Relaxed structures from a DFT study of SiH2 adsorbed on Ru(10-11)

They can include metastable forms and reference structures, such as a clean host or a free molecule. Learned potentials proposed many of the starting structures, and made any amorphous part.

A slab (H2Ru56Si), relaxed in rev-vdW-DF2 with the first 28 atoms held:
59
Lattice="9.7555 0 0 -4.8777 9.4871 0 0 0 22.5" pbc="T T F"
Ru 3.493 0 6
Ru 8.371 1.355 6
Ru 3.493 2.711 6
Ru -1.385 4.066 6
Ru 3.493 5.421 6
Ru -1.385 6.777 6
Ru 3.493 8.132 6
Ru 0.866 0 6.343
Ru 5.743 1.355 6.343
Ru 0.866 2.711 6.343
Ru 5.744 4.066 6.343
Ru 0.866 5.421 6.343
Ru 5.744 6.777 6.343
Ru 0.866 8.132 6.343
Ru 7.241 0 8.058
Ru 2.363 1.355 8.058
Ru 7.241 2.711 8.058
Ru 2.363 4.066 8.058
Ru -2.515 5.421 8.058
Ru 2.363 6.777 8.058
Ru -2.515 8.132 8.058
Ru 4.614 0 8.401
Ru -0.264 1.355 8.401
Ru 4.614 2.711 8.401
Ru -0.264 4.066 8.401
Ru 4.614 5.421 8.401
Ru -0.264 6.777 8.401
Ru 4.614 8.132 8.401
Ru 6.104 4.079 10.143
Ru 1.227 8.134 10.144
Ru 1.23 0.008 10.15
Ru 6.095 1.363 10.152
Ru 1.231 2.716 10.15
Ru 1.217 5.426 10.156
Ru 6.096 6.786 10.156
Ru 8.35 0.005 10.489
Ru 3.51 1.359 10.485
Ru 8.35 2.716 10.49
Ru 3.473 4.078 10.48
Ru -1.403 5.419 10.501
Ru 3.477 6.788 10.499
Ru -1.404 8.13 10.483
Ru 0.156 1.36 12.148
Ru 4.979 2.731 12.165
Ru 0.135 4.071 12.153
Ru 5.015 5.44 12.152
Ru 0.138 6.771 12.152
Ru 5.011 8.134 12.154
Ru 0.1 9.482 12.168
Ru 2.328 0.004 12.429
Ru 2.329 2.718 12.426
Ru 7.227 4.112 12.426
Ru 2.346 5.417 12.431
Ru -2.532 6.792 12.43
Ru 2.351 8.1 12.425
Ru 7.344 1.358 12.505
Si 5.534 1.369 14.038
H 7.332 1.37 14.218
H 5.316 1.366 15.518

A slab (H2Ru56Si), relaxed in rev-vdW-DF2 with the first 28 atoms held:
59
Lattice="9.7555 0 0 -4.8777 9.4871 0 0 0 22.5" pbc="T T F"
Ru 3.493 0 6
Ru 8.371 1.355 6
Ru 3.493 2.711 6
Ru -1.385 4.066 6
Ru 3.493 5.421 6
Ru -1.385 6.777 6
Ru 3.493 8.132 6
Ru 0.866 0 6.343
Ru 5.743 1.355 6.343
Ru 0.866 2.711 6.343
Ru 5.744 4.066 6.343
Ru 0.866 5.421 6.343
Ru 5.744 6.777 6.343
Ru 0.866 8.132 6.343
Ru 7.241 0 8.058
Ru 2.363 1.355 8.058
Ru 7.241 2.711 8.058
Ru 2.363 4.066 8.058
Ru -2.515 5.421 8.058
Ru 2.363 6.777 8.058
Ru -2.515 8.132 8.058
Ru 4.614 0 8.401
Ru -0.264 1.355 8.401
Ru 4.614 2.711 8.401
Ru -0.264 4.066 8.401
Ru 4.614 5.421 8.401
Ru -0.264 6.777 8.401
Ru 4.614 8.132 8.401
Ru 1.224 0.006 10.155
Ru 6.104 1.364 10.154
Ru 1.222 2.723 10.156
Ru 6.097 4.061 10.152
Ru 1.227 5.424 10.151
Ru 6.107 6.794 10.165
Ru 1.225 8.134 10.153
Ru 8.35 0.005 10.493
Ru 3.474 1.36 10.491
Ru 8.36 2.707 10.482
Ru 3.492 4.06 10.481
Ru -1.416 5.423 10.496
Ru 3.483 6.783 10.476
Ru -1.385 8.152 10.454
Ru 0.138 4.063 12.147
Ru 4.977 5.421 12.141
Ru 0.126 6.785 12.137
Ru 0.13 9.482 12.141
Ru 0.141 1.367 12.15
Ru 4.996 2.691 12.151
Ru 5 8.153 12.154
Ru 2.344 0.014 12.425
Ru 7.224 1.331 12.426
Ru 2.353 2.728 12.431
Ru 2.33 5.43 12.424
Ru 2.349 8.124 12.43
Ru 7.287 4.016 12.524
Ru -2.497 6.844 12.485
Si 6.226 5.46 14.13
H 7.159 3.947 14.232
H 5.972 5.506 15.604

A slab (H2Ru56Si), relaxed in rev-vdW-DF2 with the first 28 atoms held:
59
Lattice="9.7555 0 0 -4.8777 9.4871 0 0 0 22.5" pbc="T T F"
Ru 3.493 0 6
Ru 8.371 1.355 6
Ru 3.493 2.711 6
Ru -1.385 4.066 6
Ru 3.493 5.421 6
Ru -1.385 6.777 6
Ru 3.493 8.132 6
Ru 0.866 0 6.343
Ru 5.743 1.355 6.343
Ru 0.866 2.711 6.343
Ru 5.744 4.066 6.343
Ru 0.866 5.421 6.343
Ru 5.744 6.777 6.343
Ru 0.866 8.132 6.343
Ru 7.241 0 8.058
Ru 2.363 1.355 8.058
Ru 7.241 2.711 8.058
Ru 2.363 4.066 8.058
Ru -2.515 5.421 8.058
Ru 2.363 6.777 8.058
Ru -2.515 8.132 8.058
Ru 4.614 0 8.401
Ru -0.264 1.355 8.401
Ru 4.614 2.711 8.401
Ru -0.264 4.066 8.401
Ru 4.614 5.421 8.401
Ru -0.264 6.777 8.401
Ru 4.614 8.132 8.401
Ru 6.105 1.352 10.146
Ru 1.228 2.718 10.148
Ru 1.228 5.427 10.141
Ru 6.106 6.791 10.147
Ru 1.214 0.01 10.156
Ru 6.111 4.074 10.181
Ru 1.218 8.137 10.15
Ru 8.354 0.005 10.51
Ru 3.465 1.356 10.477
Ru 8.352 2.704 10.472
Ru 3.492 4.075 10.486
Ru -1.404 5.435 10.47
Ru 3.469 6.787 10.455
Ru -1.404 8.135 10.5
Ru 0.142 4.075 12.135
Ru 0.118 6.777 12.149
Ru 0.12 1.371 12.153
Ru 4.968 2.695 12.155
Ru 4.98 5.447 12.185
Ru 5.025 8.148 12.166
Ru 0.138 9.48 12.151
Ru 2.341 0.019 12.428
Ru 7.223 1.333 12.431
Ru 2.322 2.71 12.433
Ru 2.307 5.426 12.441
Ru -2.511 6.812 12.433
Ru 2.326 8.133 12.442
Ru 7.32 4.067 12.473
H 3.805 6.793 12.987
Si 5.532 4.038 14.023
H 5.351 4.032 15.513

A slab (H2Ru56Si), relaxed in rev-vdW-DF2 with the first 28 atoms held:
59
Lattice="9.7555 0 0 -4.8777 9.4871 0 0 0 22.5" pbc="T T F"
Ru 3.493 0 6
Ru 8.371 1.355 6
Ru 3.493 2.711 6
Ru -1.385 4.066 6
Ru 3.493 5.421 6
Ru -1.385 6.777 6
Ru 3.493 8.132 6
Ru 0.866 0 6.343
Ru 5.743 1.355 6.343
Ru 0.866 2.711 6.343
Ru 5.744 4.066 6.343
Ru 0.866 5.421 6.343
Ru 5.744 6.777 6.343
Ru 0.866 8.132 6.343
Ru 7.241 0 8.058
Ru 2.363 1.355 8.058
Ru 7.241 2.711 8.058
Ru 2.363 4.066 8.058
Ru -2.515 5.421 8.058
Ru 2.363 6.777 8.058
Ru -2.515 8.132 8.058
Ru 4.614 0 8.401
Ru -0.264 1.355 8.401
Ru 4.614 2.711 8.401
Ru -0.264 4.066 8.401
Ru 4.614 5.421 8.401
Ru -0.264 6.777 8.401
Ru 4.614 8.132 8.401
Ru 1.221 0.005 10.141
Ru 6.105 1.366 10.13
Ru 1.209 2.72 10.148
Ru 6.09 4.07 10.146
Ru 1.23 5.422 10.128
Ru 6.101 6.783 10.139
Ru 1.236 8.136 10.159
Ru 8.361 0.005 10.479
Ru 3.471 1.344 10.493
Ru 8.347 2.729 10.481
Ru 3.474 4.057 10.484
Ru -1.404 5.44 10.488
Ru 3.485 6.781 10.481
Ru -1.405 8.135 10.498
Ru 0.102 1.377 12.149
Ru 5.003 2.719 12.135
Ru 0.127 4.066 12.134
Ru 4.979 5.409 12.146
Ru 5.042 0.022 12.175
Ru 0.167 6.763 12.174
Ru 4.994 8.134 12.167
Ru 7.215 1.368 12.422
Ru 2.34 2.745 12.419
Ru 7.218 4.04 12.419
Ru 2.338 5.42 12.423
Ru 2.372 8.14 12.435
Ru 2.352 0.084 12.503
Ru -2.523 6.703 12.506
H 0.649 0.053 13.357
H 5.534 6.73 13.359
Si -1.05 8.133 13.725
